Relaxed structures: HfSb on amorphous ZrO2

The learned potential PET-MAD made the oxide and the electrode by melting and quenching. DFT then relaxed the atoms toward forces of 0.1 eV/Å.

A periodic stack of oxide and electrode (Hf24O84Sb23Zr42), relaxed in r2SCAN:
173
Lattice="10.5 0 0 0 10.5 0 0 0 25.8475" pbc="T T T"
Zr 1.061 5.901 0.233
Zr 9.419 9.273 0.713
Zr 9.979 2.297 0.801
O 8.064 7.584 0.815
O 3.413 0.268 1.001
O 0.303 0.366 1.05
Zr 6.782 0.959 1.041
O 0.5 4.116 0.997
O 0.241 7.628 1.147
O 5.271 2.614 1.159
O 4.989 8.073 1.331
O 7.992 2.766 1.396
Zr 6.685 4.344 1.785
O 4.806 5.478 1.762
O 2.643 2.615 1.882
O 7.733 9.79 1.859
O 2.109 5.901 2.136
Zr 1.889 -0.001 2.282
Zr 6.868 7.944 2.345
O 2.525 8.604 2.265
O 7.548 5.914 2.727
Zr 3.817 7.034 2.786
O 10.397 2.411 2.886
O 5.921 0.902 3
Zr 1.288 3.973 3.024
Zr 4.325 2.382 3.149
Zr 0.868 7.459 3.165
O 0.229 9.447 3.346
O 10.418 5.581 3.369
O 5.856 3.735 3.624
O 2.964 0.783 3.831
O 5.431 7.458 3.917
O 8.596 0.663 4.107
O 3.086 3.815 4.105
O 7.986 8.07 4.095
Zr 8.734 6.066 4.427
O 2.506 7.277 4.446
O 8.403 4.091 4.619
Zr 6.708 0.643 4.923
Zr 9.487 2.36 4.89
O 0.744 3.427 5.056
O 10.27 7.477 5.071
Zr 9.547 9.538 5.144
O 4.921 1.921 5.31
O 5.191 9.722 5.324
Zr 6.425 3.952 5.568
Zr 3.587 0.4 5.679
Zr 6.307 7.997 5.717
O 7.051 6 5.778
O 7.491 2.221 5.908
O 7.612 9.575 6.044
Zr 2.494 3.827 6.11
O 10.1 0.828 6.214
O 4.534 4.661 6.225
Zr 1.558 7.766 6.302
O 1.672 5.583 6.549
O 2.26 1.598 6.622
O 2.799 9.396 6.946
O 5.007 7.551 7.234
Hf 1.037 0.179 7.496
Hf 4.837 5.653 7.953
Sb 9.859 8.047 8.349
Sb 9.379 4.351 8.594
Hf 1.547 5.952 8.602
Hf 3.616 8.485 8.688
Sb 6.562 3.462 8.891
Sb 3.006 3.446 9.041
Sb 5.765 0.134 9.719
Sb 10.281 1.019 10.23
Hf 3.026 0.808 10.297
Sb 6.161 7.225 10.297
Hf 1.234 8.883 10.456
Hf 9.477 6.265 10.823
Hf 8.498 9.198 10.782
Hf 0.646 3.695 10.914
Hf 4.388 5.06 11.147
Sb 1.848 6.361 11.427
Sb 6.802 3.633 11.8
Hf 3.912 8.893 11.989
Hf 5.168 1.211 12.545
Sb 2.788 2.749 12.626
Hf 8.584 1.549 12.669
Hf 1.185 0.198 12.777
Hf 7.208 6.593 13.063
Sb 10.155 8.209 13.15
Sb 6.905 9.538 13.132
Sb 9.518 4.527 13.359
Sb 4.291 6.619 13.792
Hf 1.781 5.137 14.055
Hf 5.057 3.884 14.173
Sb 3.444 0.008 14.648
Hf 0.56 2.407 14.652
Hf 2.038 8.102 15.024
Sb 6.874 1.847 15.119
Hf 9.047 10.256 15.089
Hf 5.723 8.438 15.44
Hf 9.359 6.802 15.512
Sb 6.872 5.457 15.902
Sb 2.991 3.249 16.14
Sb 1.133 5.8 16.835
Hf 4.107 5.822 16.754
Sb 10.037 1.603 17.164
Sb 0.467 9.154 17.226
Sb 7.875 8.675 17.469
Sb 3.868 8.535 17.664
Hf 7.137 1.091 17.937
O 6.644 2.913 18.673
O 4.651 5.218 18.777
O 5.743 0.219 19.227
O 8.43 5.194 19.325
O 3.514 1.978 19.476
Zr 6.594 6.261 19.452
O 1.874 4.649 19.722
O 8.158 1.166 19.766
Zr 4.94 3.344 19.8
Zr 10.445 5.426 19.779
O 1.071 7.134 19.77
Zr 3.085 6.396 20.036
O 10.268 3.295 20.082
Zr 8.224 3.179 20.191
O 1.5 0.552 20.29
Zr 0.815 9.139 20.252
Zr 3.805 10.49 20.263
Zr 1.783 2.709 20.54
O 6.994 7.909 20.466
Zr 7.232 9.942 20.502
O 2.873 8.752 20.624
O 9.311 9.3 20.723
O 6.532 4.555 20.833
O 4.962 6.706 20.818
O 3.66 3.965 21.254
O 5.82 2.245 21.489
O 10.065 5.653 21.691
O 5.414 9.81 21.665
O 3.317 0.956 22.051
O 2.73 6.339 22.073
O 8.523 3.078 22.232
O 0.694 8.55 22.325
O 7.711 0.092 22.543
O 1.416 3.156 22.511
Zr 5.593 7.701 22.478
Zr 9.266 9.141 22.771
Zr 6.256 3.958 22.871
O 7.624 7.843 22.955
Zr 5.261 1.012 23.069
Zr 2.961 4.481 23.127
O 10.275 0.455 23.258
Zr 9.844 4.666 23.385
O 4.963 5.525 23.389
O 3.985 8.58 23.395
O 7.797 5.175 23.461
Zr 2.145 7.706 23.46
Zr 1.815 0.748 23.596
Zr 8.607 1.609 23.712
O 4.373 2.991 23.702
O 1.324 5.654 23.996
O 6.687 2.227 24.066
O 3.806 0.717 24.481
O 1.953 9.508 24.588
O 9.666 3.029 24.693
O 5.803 7.53 24.71
O 9.349 8.566 24.723
Zr 7.847 6.825 24.791
O 1.632 2.014 25.103
O 9.668 5.85 25.079
O 3.228 4.496 25.372
O 2.946 7.202 25.44
Zr 4.068 9.299 25.539
O 5.862 10.359 25.5
Zr 4.715 6.001 25.601
O 8.6 0.747 25.695
Zr 3.485 2.398 25.782
O 6.651 5.245 25.819

A periodic stack of oxide and electrode (Hf24O84Sb23Zr42), relaxed in r2SCAN:
173
Lattice="10.5 0 0 0 10.5 0 0 0 26.8336" pbc="T T T"
O 8.634 7.069 0.014
Zr 2.102 3.135 0.297
O 8.22 9.546 0.361
Zr 9.478 3.09 0.554
O 3.013 1.255 0.66
O 0.454 4.655 1.047
O 3.069 6.572 1.28
O 0.424 7.221 1.413
O 5.866 1.315 1.533
O 8.404 1.568 1.473
O 8.244 4.499 1.497
O 0.573 2.172 1.563
Zr 9.285 8.524 1.69
Zr 2.369 8.551 1.745
O 3.542 3.556 1.843
O 5.875 5.336 1.774
O 0.673 9.682 1.942
Zr 4.048 1.603 2.436
O 3.834 9.871 2.397
Zr 4.064 5.553 2.747
Zr 0.506 5.713 2.841
O 8.199 7.391 3.029
Zr 0.257 0.853 3.101
O 8.956 10.001 3.148
Zr 7.401 1.331 3.155
Zr 7.371 5.297 3.19
O 2.211 1.316 3.544
O 2.951 7.678 3.555
O 6.401 10.058 3.609
O 6.674 3.186 3.705
O 2.119 4.953 3.695
O 5.368 6.867 3.786
O 9.479 5.017 3.888
O 9.277 1.986 4.003
Zr 4.682 8.941 4.065
O 0.429 7.22 4.277
O 4.593 1.392 4.453
O 4.473 4.575 4.609
Zr 7.839 8.955 4.672
O 7.391 5.649 5.25
O 0.68 0.046 5.252
O 3.221 9.516 5.348
Zr 2.622 1.095 5.529
Zr 5.485 3 5.503
Zr 1.984 7.743 5.531
O 1.079 2.833 5.622
O 6.071 8.401 5.603
O 8.439 0.058 5.73
Zr 2.412 4.411 5.655
Zr 9.592 6.064 5.712
Zr 5.528 6.39 5.938
Zr 9.478 2.314 6.047
O 9.171 8.059 5.972
O 3.478 6.532 6.064
O 7.351 2.662 6.299
O 3.517 2.799 6.316
O 1.039 5.802 6.286
O 9.336 4.274 6.732
Zr 10.049 9.847 6.799
O 5.573 4.541 6.937
O 1.214 8.585 7.351
O 10.033 1.15 7.547
Hf 7.471 4.383 7.562
Sb 4.085 0.047 8.322
Sb 7.502 7.058 8.489
Hf 2.008 8.563 9.267
Sb 7.622 3.065 9.865
Hf 5.672 8.629 9.945
Sb 3.661 6.501 10.026
Hf 5.486 1.29 10.513
Hf 6.291 5.613 10.927
Sb 0.018 7.476 11.079
Sb 7.779 10.059 11.163
Sb 4.105 3.724 11.278
Sb 3.192 10.187 11.36
Sb 0.7 3.406 11.532
Hf 8.594 2.066 12.27
Hf 2.255 5.69 12.568
Hf 7.888 7.637 12.736
Hf 4.623 7.769 12.755
Sb 8.13 4.81 13.072
Hf 1.39 8.819 13.144
Hf 2.735 1.917 13.246
Sb 5.791 2.124 13.237
Sb 10.374 0.647 13.909
Hf 5.277 4.937 13.935
Hf 6.644 10.084 14.15
Hf 0.099 3.666 14.329
Sb 0.569 6.601 14.828
Sb 3.644 9.731 14.784
Hf 7.821 2.641 15.2
Sb 2.824 3.942 15.423
Sb 6.398 7.517 15.405
Hf 9.289 8.817 15.363
Hf 3.449 6.833 15.542
Hf 4.758 1.726 15.837
Hf 8.509 5.632 15.799
Hf 1.625 1.17 16.113
Sb 5.838 4.293 16.811
Sb 7.426 0.39 16.926
Sb 10.098 3.056 17.142
Hf 4.937 9.167 17.382
Hf 0.469 5.948 17.811
Sb 0.229 9.291 17.846
Hf 7.905 8.375 18.118
Sb 2.922 7.452 18.212
Sb 3.524 0.977 18.394
Hf 7.552 2.777 18.655
Sb 8.073 5.65 18.688
O 5.916 8.483 18.99
O 1.155 5.12 19.684
O 8.175 8.412 20.144
O 6.165 2.58 20.192
O 8.729 2.866 20.353
O 3.75 4.169 20.368
Zr 10.163 8.242 20.43
Zr 9.925 4.592 20.53
Zr 2.918 5.918 20.649
Zr 4.199 2.424 21.005
Zr 6.305 8.3 20.995
Zr 2.814 9.58 21.011
O 1.711 7.826 21.195
O 10.109 9.939 21.406
O 2.585 1.069 21.477
O 9.854 6.408 21.461
O 4.663 6.83 21.503
O 4.697 9.607 21.64
Zr 7.305 2.948 21.914
O 7.244 9.821 22.136
O 7.158 6.836 22.175
O 2.167 5.711 22.53
O 5.607 1.781 22.625
O 8.894 4.209 22.684
O 3.417 3.023 22.892
O 1.874 9.575 22.918
O 6.125 4.295 22.974
O 8.327 1.674 23.082
Zr 9.15 10.133 23.118
O 0.892 2.986 23.157
Zr 8.806 6.242 23.246
Zr 2.03 1.14 23.427
Zr 5.391 6.381 23.382
Zr 1.476 7.597 23.476
Zr 5.824 10.354 23.495
O 9.699 8.133 23.594
Zr 2.12 4.352 24.038
O 5.787 8.359 24.017
O 0.073 0.789 24.071
O 3.403 7.416 24.093
Zr 9.643 2.817 24.233
O 0.228 5.657 24.21
O 3.694 0.166 24.282
Zr 5.022 3.099 24.359
O 4.177 5.078 24.516
O 7.298 6.339 24.699
O 7.607 10.033 24.731
O 5.685 1.27 25.288
O 3.042 2.68 25.28
O 1.291 7.502 25.581
O 8.563 2.001 25.837
O 0.504 2.958 25.849
O 8.997 4.567 25.836
Zr 7.057 8.26 25.753
O 6.137 3.791 25.933
Zr 3.453 6.768 26.011
O 2.148 5.085 26.06
Zr 4.058 0.075 26.23
Zr 0.053 6.056 26.308
O 5.52 6.84 26.369
O 5.766 9.609 26.618
Zr 7.218 0.768 26.693
Zr 7.046 5.278 26.688
O 3.18 8.817 26.734

A periodic stack of oxide and electrode (Hf24O84Sb23Zr42), relaxed in r2SCAN:
173
Lattice="10.5 0 0 0 10.5 0 0 0 26.1938" pbc="T T T"
Zr 7.414 9.569 0.146
O 2.662 2.224 0.16
Zr 3.752 4.183 0.236
O 5.506 5.375 0.231
O 9.077 3.437 0.305
Zr 7.183 2.223 0.443
O 5.129 2.475 0.464
O 1.525 8.277 0.514
O 9.591 9.123 0.925
O 0.607 0.918 0.992
O 2.712 5.876 1.135
O 7.926 5.794 1.242
O 5.827 0.226 1.255
O 8.26 0.719 1.307
O 10.489 5.982 1.525
O 3.179 10.384 1.54
O 0.948 3.52 1.69
Zr 6.032 6.691 1.685
O 4.655 8.199 1.888
O 7.291 8.344 1.992
Zr 2.703 8.306 2.109
Zr 9.178 7.467 2.178
Zr 2.192 1.823 2.279
O 7.096 3.384 2.269
Zr 9.191 4.244 2.312
O 3.656 3.709 2.35
Zr 9.741 0.246 2.578
O 9.568 2.352 3.105
Zr 1.894 4.972 3.054
Zr 5.024 10.12 3.054
Zr 5.387 2.928 3.339
O 1.839 7.059 3.406
O 1.131 0.486 3.476
O 3.881 1.31 3.543
O 5.683 6.075 3.488
O 9.98 8.756 3.502
O 8.53 6.042 3.57
O 6.322 1.154 3.866
O 0.026 4.699 4
O 3.276 9.238 4.013
O 1.87 2.847 4.112
O 8.958 0.238 4.535
O 6.04 9.203 4.641
O 2.758 5.319 4.913
Zr 10.401 2.754 4.985
Zr 6.156 7.127 5.138
Zr 2.301 0.483 5.167
O 5.261 3.533 5.183
Zr 7.209 0.188 5.436
Zr 2.446 7.424 5.388
Zr 9.136 5.792 5.455
O 8.224 7.783 5.548
O 8.657 3.7 5.576
Zr 9.88 8.995 5.636
O 0.2 7.037 5.787
O 4.392 7.334 5.887
O 1.476 9.247 5.884
O 0.548 1.193 6.179
O 7.058 5.635 6.196
Zr 3.211 3.831 6.276
O 3.066 1.809 6.475
O 1.09 3.725 6.498
O 6.873 1.628 6.82
Zr 6.652 3.735 6.8
O 8.578 10.067 6.96
O 4.832 4.174 7.716
Hf 1.158 2.3 7.955
Hf 8.151 0.961 8.404
Sb 2.607 6.924 8.375
Sb 8.962 3.725 8.719
Hf 3.857 4.231 9.51
Sb 5.972 9.686 9.54
Sb 3.309 1.48 9.729
Sb 1.008 4.869 9.704
Sb 0.193 0.077 9.814
Hf 3.222 9.189 10.146
Sb 6.551 2.817 10.436
Sb 8.26 7.642 10.49
Hf 0.605 7.692 10.666
Hf 8.085 0.123 11.418
Hf 8.659 4.999 11.404
Sb 3.671 6.575 11.503
Hf 4.941 0.592 12.077
Hf 5.955 8.152 12.145
Hf 1.711 1.294 12.281
Hf 1.197 5.376 12.549
Sb 3.792 3.428 12.839
Sb 9.92 2.962 12.95
Hf 2.245 8.715 13.063
Hf 6.9 2.706 13.315
Hf 9.158 7.514 13.428
Sb 10.168 10.117 13.41
Sb 6.749 5.633 13.533
Hf 7.192 10.308 14.161
Hf 3.929 6.077 14.447
Sb 4.627 9.113 14.575
Hf 4.223 1.517 14.928
Hf 1.676 3.524 14.908
Hf 9.225 4.928 14.94
Sb 1.061 6.829 15.082
Sb 1.65 0.536 15.505
Hf 9.513 1.593 15.641
Hf 6.785 7.459 15.729
Sb 6.725 2.253 16.135
Sb 8.945 9.167 16.291
Sb 10.454 3.714 17.308
Hf 2.143 5.454 17.302
Sb 4.365 7.327 17.32
Sb 3.343 2.825 17.484
Hf 5.573 4.713 17.722
Sb 8.272 6 17.697
Hf 7.104 0.175 18.155
Sb 9.481 1.314 18.98
O 6.682 3.398 19.095
O 5.401 0.881 19.186
O 1.685 6.18 19.16
O 2.563 9.629 19.512
O 6.771 9.281 19.614
O 4.744 4.816 19.668
O 10.204 8.33 19.942
Zr 4.497 9.605 19.876
Zr 5.021 2.752 20.041
Zr 7.652 4.733 20.278
Zr 3.426 6.235 20.28
Zr 0.866 9.998 20.411
O 9.63 4.658 20.704
Zr 0.29 6.419 20.674
O 4.67 7.744 20.663
Zr 8.296 8.576 20.776
O 7.12 6.629 20.855
O 1.561 1.483 20.981
Zr 0.339 3.051 21.407
O 1.566 4.775 21.53
O 1.933 7.354 21.583
O 6.419 3.794 21.663
O 4.275 10.394 21.735
O 9.236 10.103 21.811
O 4.013 2.679 21.924
O 9.439 7.185 22.08
O 4.156 5.618 22.191
O 1.556 9.896 22.337
Zr 5.786 6.843 22.388
O 6.751 1.137 22.627
O 9.394 2.521 22.589
Zr 2.693 1.123 22.738
O 7.08 8.66 22.663
Zr 8.704 0.826 23.337
O 1.613 2.769 23.289
Zr 5.715 2.855 23.292
Zr 2.679 4.611 23.307
O 4.45 8.207 23.288
Zr 2.397 8.283 23.357
Zr 5.592 9.996 23.354
O 7.18 6.073 23.646
O 4.467 1.211 24.047
Zr 8.871 7.622 23.952
O 2.446 6.426 24.278
O 4.238 3.942 24.41
O 0.497 8.054 24.435
O 8.987 9.567 24.648
O 10.376 1.181 24.735
O 2.441 10.134 24.712
O 6.992 3.468 24.835
O 9.592 5.957 25.018
O 7.291 0.832 25.094
O 5.426 9.559 25.311
O 1.648 4.396 25.352
Zr 7.635 5.294 25.468
O 7.503 7.625 25.616
Zr 0.418 9.855 25.605
Zr 0.564 2.703 25.925
Zr 1.036 6.386 25.878
Zr 4.209 0.59 26.087

A periodic stack of oxide and electrode (Hf24O84Sb23Zr42), relaxed in r2SCAN:
173
Lattice="10.5 0 0 0 10.5 0 0 0 26.2564" pbc="T T T"
Zr 7.292 8.745 0.041
Zr 3.655 9.567 0.008
O 6.145 3.879 0.056
Zr 7.735 5.356 0.145
O 8.152 0.085 0.207
O 8.708 3.212 0.219
Zr 6.936 1.934 0.32
Zr 4.266 6.022 0.44
O 2.241 6.176 0.599
O 10.471 1.387 0.959
O 0.66 3.866 1.243
O 8.355 7.365 1.188
O 2.66 0.205 1.264
O 3.953 8.003 1.281
O 0.075 9.162 1.346
O 3.591 4.28 1.648
O 5.385 1.537 1.656
O 6.237 9.177 1.925
O 0.288 6.635 1.994
O 8.166 4.766 2.105
O 5.614 6.192 2.084
Zr 9.447 3.087 2.236
O 7.808 1.89 2.259
Zr 1.048 0.282 2.402
Zr 1.76 5.23 2.394
Zr 4.109 2.623 2.787
Zr 9.603 8.001 2.986
Zr 6.809 0.287 3.107
Zr 4.895 8.003 3.097
O 8.631 9.837 3.337
O 2.381 1.664 3.45
Zr 6.874 5.398 3.501
O 10.312 1.625 3.582
O 3.016 6.636 3.564
O 0.031 4.246 3.723
O 5.44 3.89 3.883
O 0.592 9.47 4.015
O 5.183 1.314 4.239
O 2.725 4.062 4.177
O 8.137 6.942 4.158
O 3.526 9.128 4.219
O 6.124 9.261 4.454
Zr 1.117 2.797 4.74
O 5.569 6.649 4.734
O 0.196 6.967 4.697
O 7.723 1.274 4.934
O 7.906 4.254 4.888
Zr 1.958 8.029 5.044
Zr 9.462 0.275 5.144
Zr 3.901 5.424 5.181
Zr 6.362 2.732 5.474
Zr 9.574 5.421 5.521
Zr 4.62 10.275 5.688
Zr 7.16 7.968 5.915
O 8.62 9.24 6.037
O 0.055 1.78 6.209
O 0.726 4.306 6.21
O 2.833 6.629 6.214
O 5.009 4.237 6.509
O 5.362 1.391 6.807
O 8.404 6.562 6.84
O 5.507 8.803 6.831
Sb 2.219 9.986 7.324
Sb 7.932 3.203 7.93
Hf 0.246 3.298 7.861
Hf 5.411 4.176 8.457
Hf 4.675 9.017 8.718
Hf 5.296 1.323 8.84
Hf 8.824 5.92 8.773
Sb 7.662 10.24 9.125
Sb 2.816 2.817 9.251
Sb 1.279 5.992 9.304
Sb 5.815 6.637 9.596
Sb 10.183 8.438 10.017
Hf 2.279 0.058 10.253
Sb 9.899 3.729 10.665
Hf 3.017 7.683 11.25
Sb 6.619 2.737 11.399
Hf 7.38 8.424 11.372
Hf 8.924 0.829 11.512
Sb 4.784 10.067 11.532
Hf 7.463 5.461 11.604
Sb 2.885 4.865 12.218
Hf 10.447 6.173 12.179
Hf 3.83 2.253 12.265
Hf 0.704 9.037 12.624
Sb 1.127 1.395 12.661
Sb 5.34 7.276 13.298
Hf 8.964 3.54 13.373
Hf 6.459 0.825 13.549
Hf 5.543 4.325 13.769
Sb 8.53 9.332 13.775
Hf 3.162 10.097 14.073
Hf 2.461 6.933 14.211
Hf 7.948 6.506 14.376
Hf 1.95 3.438 14.627
Hf 9.813 1.07 14.881
Sb 0.036 5.448 15.147
Hf 4.609 2.167 15.627
Hf 0.012 8.367 15.648
Sb 7.416 2.917 15.682
Sb 4.284 5.278 16.146
Sb 5.896 10.06 16.055
Sb 1.678 0.852 16.406
Sb 2.764 8.391 16.728
Sb 8.316 7.504 17.281
Sb 8.607 10.348 17.325
Sb 2.869 3.38 17.643
Hf 4.041 0.342 18.057
O 0.47 9.734 19.599
O 5.479 10.475 19.608
O 7.352 2.171 19.723
O 0.505 2.764 19.68
O 7.588 5.501 19.711
O 3.002 0.892 19.898
Zr 7.46 0.261 20.139
O 0.113 6.326 20.051
O 5.336 7.702 20.091
O 2.808 7.719 20.226
O 4.902 4.148 20.307
Zr 0.767 1.001 20.503
Zr 6.942 3.858 20.568
Zr 7.208 7.153 20.624
Zr 0.847 8.136 20.608
Zr 0.333 4.5 20.694
Zr 4.096 6.168 20.741
Zr 3.532 2.71 20.949
O 8.264 8.893 20.88
Zr 3.99 9.568 20.866
O 2.449 4.678 21.066
O 9.379 0.992 21.282
O 8.901 3.994 21.616
O 2.157 9.598 21.833
O 1.765 2.098 22.021
O 5.81 6.103 21.997
O 4.306 1.049 22.16
O 7.096 0.267 22.267
O 6.616 3.079 22.426
O 8.283 6.885 22.51
O 3.377 6.757 22.618
O 0.174 8.343 22.577
O 4.855 8.92 22.611
O 0.507 5.054 22.666
Zr 8.432 1.936 22.88
O 3.834 3.536 22.892
Zr 8.727 8.994 22.976
Zr 2.392 5.083 23.406
Zr 9.088 5.247 23.397
Zr 2.256 8.447 23.618
Zr 5.538 0.189 23.715
Zr 2.721 1.754 23.841
Zr 5.426 7.165 23.796
O 9.276 0.242 23.894
O 9.565 3.17 24.006
O 6.904 8.748 24.097
Zr 5.605 3.619 24.157
O 7.294 4.954 24.316
O 3.29 10.279 24.292
O 1.469 6.662 24.438
O 7.004 1.763 24.506
O 4.409 5.319 24.676
O 4.556 1.949 24.778
O 1.961 3.592 24.755
O 1.008 1.223 24.901
O 3.888 7.849 24.958
O 9.296 8.448 25.179
O 9.609 5.651 25.453
O 1.406 8.985 25.456
Zr 0.242 2.975 25.671
Zr 10.161 10.304 25.744
O 6.243 6.857 25.821
O 5.544 10.099 25.765
Zr 0.413 7.205 26.2

A periodic stack of oxide and electrode (Hf24O84Sb23Zr42), relaxed in r2SCAN:
173
Lattice="10.5 0 0 0 10.5 0 0 0 26.3306" pbc="T T T"
Zr 4.768 5.128 0.061
Zr 1.866 7.844 0.086
Zr 9.513 0.149 0.208
Zr 2.014 2.518 0.33
Zr 7.383 2.798 0.578
O 0.569 9.367 0.62
Zr 9.577 5.504 0.735
O 5.72 9.68 0.939
O 3.281 3.919 1.119
O 3.414 6.438 1.095
O 3.052 9.014 1.139
O 0.71 3.954 1.233
O 0.747 6.542 1.185
O 3.209 1.135 1.304
O 0.525 1.377 1.257
O 5.978 7.059 1.424
O 5.811 1.707 1.54
O 5.907 4.322 1.637
O 8.492 1.348 1.748
O 8.366 9.265 1.657
O 8.602 4.019 1.796
Zr 1.774 10.412 2.217
Zr 2.129 5.193 2.302
O 8.725 6.565 2.279
Zr 4.311 8.04 2.449
Zr 6.909 0.01 2.5
Zr 10.075 2.622 2.766
Zr 6.885 5.869 2.886
Zr 5.299 2.858 3.201
O 0.453 9.147 3.32
O 2.661 6.982 3.449
Zr 9.102 8.255 3.409
O 5.634 9.19 3.475
O 0.381 4.532 3.614
O 1.207 1.489 3.686
O 3.038 9.629 3.652
O 5.176 6.666 3.841
O 6.679 1.587 3.874
O 3.352 4.394 3.873
O 6.411 4.315 4.236
O 8.009 9.779 4.288
O 4.04 1.795 4.385
O 7.565 7.18 4.392
O 9.318 2.019 4.498
O 10.29 7.177 4.811
Zr 1.59 8.174 4.808
Zr 3.898 6.1 5.339
Zr 6.164 8.34 5.345
Zr 0.083 5.197 5.461
Zr 3.715 10.464 5.461
Zr 3.01 3.131 5.589
Zr 7.716 0.936 5.667
Zr 0.532 1.264 5.71
O 3.917 8.25 5.651
O 1.531 9.878 5.811
O 5.704 10.348 5.838
O 1.929 6.188 5.876
O 1.014 3.356 6.007
O 8.736 4.928 6.12
O 4.375 4.333 6.329
Zr 6.834 4.446 6.296
O 2.724 1.4 6.534
O 6.932 2.545 6.49
O 5.725 6.504 6.541
O 9.467 0.732 6.679
Sb 7.712 8.924 7.935
Hf 5.737 6.943 8.574
Sb 6.403 4.08 9.296
Sb 5.258 9.926 9.252
Sb 3.279 6.262 9.811
Sb 8.939 1.382 9.923
Sb 2.173 9.261 9.909
Sb 10.262 7.795 10.125
Sb 1.314 1.548 10.486
Hf 7.643 9.491 10.944
Hf 6.163 1.786 10.965
Sb 7.27 6.659 11.041
Hf 8.252 4.079 11.638
Hf 4.906 4.858 11.741
Hf 4.788 8.22 11.684
Sb 0.651 4.383 12.096
Hf 10.461 9.992 12.086
Hf 2.015 7.173 12.366
Sb 3.82 2.288 12.569
Hf 9.721 6.757 12.788
Sb 8.404 1.588 13.041
Hf 5.752 0.154 13.433
Sb 2.892 9.715 13.427
Hf 0.896 1.818 13.475
Hf 7.07 6.046 13.803
Sb 8.155 8.933 13.923
Hf 6.188 3.19 14.182
Sb 4.308 6.325 14.178
Hf 2.461 4.103 14.437
Hf 9.279 4.13 14.644
Hf 0.631 9.221 15.08
Sb 0.876 6.339 15.206
Hf 3.25 1.091 15.605
Hf 5.629 8.529 15.595
Hf 8.714 0.639 15.75
Hf 8.709 7.222 16.126
Sb 5.968 0.881 16.297
Sb 0.626 2.127 16.356
Hf 6.836 4.928 16.544
Sb 4.191 3.673 16.787
Sb 2.951 8.934 17.001
Sb 9.484 4.756 17.579
Sb 9.912 9.415 17.843
Hf 0.885 7.044 18.13
Sb 6.453 7.363 18.084
Hf 3.937 6.198 18.165
Hf 7.28 10.07 18.443
O 2.525 7.119 19.598
O 2.199 0.683 19.669
O 7.191 0.855 19.924
O 10.388 6.513 19.93
O 4.424 5.174 20
Zr 2.722 9.344 20.13
O 4.763 9.734 20.21
O 1.581 4.298 20.309
O 10.039 2.477 20.483
O 8.011 4.018 20.547
Zr 1.568 2.236 20.67
Zr 9.967 4.666 20.793
O 6.853 6.517 20.945
Zr 6.181 4.744 21.025
Zr 6.231 8.367 20.999
Zr 8.153 2.015 21.182
Zr 2.838 5.75 21.202
O 8.276 8.766 21.325
O 0.997 9.206 21.3
O 3.447 2.355 21.545
Zr 10.026 7.782 21.482
Zr 4.848 0.769 21.662
O 6.14 2.579 21.734
O 4.236 7.341 22.033
O 1.298 6.615 22.278
O 3.213 10.068 22.266
O 9.204 6.039 22.391
O 6.305 10 22.402
O 9.018 0.83 22.631
O 0.184 3.902 22.587
O 1.28 1.547 22.688
O 2.864 4.613 22.896
O 6.268 4.961 23.035
O 8.207 3.108 23.281
Zr 8.16 9.579 23.342
Zr 1.248 10.01 23.255
O 10.043 8.709 23.378
O 4.776 1.509 23.616
Zr 3.022 2.64 23.579
Zr 1.075 5.322 23.834
O 7.231 7.73 23.828
Zr 9.994 2.331 23.935
Zr 6.225 3.031 23.896
Zr 3.972 7.867 23.954
Zr 7.943 5.835 24.067
O 2.274 8.896 24.589
O 0.095 0.471 24.756
O 1.365 3.337 24.813
O 4.401 3.739 24.943
O 2.454 6.464 24.916
O 5.019 9.345 24.904
O 9.868 5.249 24.999
O 2.888 1.287 25.194
O 5.191 6.768 25.217
O 8.017 9.752 25.385
O 6.42 1.641 25.459
O 6.98 4.323 25.491
O 9.063 2.227 25.767
Zr 4.727 0.588 26.001
O 8.118 6.7 26.017
Zr 6.669 8.198 26.03
